Relaxed structures from a DFT study of anatase TiO2 with 5 Hf for Ti in 8 formula units; one quasi-random cell, stress-free

They can include metastable forms, forms that only their symmetry keeps from distorting, and reference structures, such as a clean host or a free molecule. Many lattices were held, and may come from another functional. Learned potentials proposed many of the starting structures, and made any amorphous part.

A crystal, started in the anatase structure (Hf5Ti3O16), relaxed in PBEsol with the lattice free:
{"group": "P2", "cell": {"a": 5.511, "b": 5.518, "c": 10.221, "beta": 90.22}, "sites": [["Hf", "1a", 0, 0.2603, 0], ["Hf", "1c", 0.5, 0.7515, 0], ["Hf", "1d", 0.5, 0.2602, 0.5], ["Hf", "2e", 0.2476, 0.0015, 0.2556], ["O", "2e", 0.0063, 0.7444, 0.6987], ["O", "2e", 0.0074, 0.2627, 0.7897], ["O", "2e", 0.2418, 0.5128, 0.5462], ["O", "2e", 0.2424, 0.9969, 0.4595], ["O", "2e", 0.2479, 0.5076, 0.9435], ["O", "2e", 0.2493, 0.0049, 0.051], ["O", "2e", 0.493, 0.7457, 0.7898], ["O", "2e", 0.4934, 0.2631, 0.7043], ["Ti", "1b", 0, 0.7495, 0.5], ["Ti", "2e", 0.2474, 0.5065, 0.7449]]}

A crystal, started in the anatase structure (Hf5Ti3O16), relaxed in r2SCAN+rVV10 with the lattice free:
{"group": "P2", "cell": {"a": 5.517, "b": 5.524, "c": 10.183, "beta": 90.22}, "sites": [["Hf", "1a", 0, 0.2602, 0], ["Hf", "1c", 0.5, 0.7515, 0], ["Hf", "1d", 0.5, 0.2602, 0.5], ["Hf", "2e", 0.2477, 0.0015, 0.2555], ["O", "2e", 0.006, 0.7444, 0.6994], ["O", "2e", 0.0073, 0.2625, 0.7891], ["O", "2e", 0.2419, 0.5126, 0.5456], ["O", "2e", 0.2426, 0.9971, 0.4601], ["O", "2e", 0.248, 0.5075, 0.9443], ["O", "2e", 0.2492, 0.0048, 0.0503], ["O", "2e", 0.4929, 0.746, 0.7891], ["O", "2e", 0.4936, 0.2632, 0.7049], ["Ti", "1b", 0, 0.7495, 0.5], ["Ti", "2e", 0.2473, 0.5066, 0.745]]}

A crystal, started in the anatase structure (Hf5Ti3O16), relaxed in LDA with the lattice free:
{"group": "P2", "cell": {"a": 5.471, "b": 5.479, "c": 10.148, "beta": 90.25}, "sites": [["Hf", "1a", 0, 0.2606, 0], ["Hf", "1c", 0.5, 0.7517, 0], ["Hf", "1d", 0.5, 0.2604, 0.5], ["Hf", "2e", 0.2474, 0.0013, 0.2557], ["O", "2e", 0.0064, 0.7442, 0.6986], ["O", "2e", 0.0077, 0.2627, 0.7895], ["O", "2e", 0.2417, 0.5128, 0.5462], ["O", "2e", 0.2423, 0.9968, 0.4599], ["O", "2e", 0.2477, 0.508, 0.9431], ["O", "2e", 0.2494, 0.0052, 0.051], ["O", "2e", 0.4932, 0.7453, 0.7896], ["O", "2e", 0.4933, 0.2632, 0.7045], ["Ti", "1b", 0, 0.7497, 0.5], ["Ti", "2e", 0.2475, 0.5064, 0.7447]]}
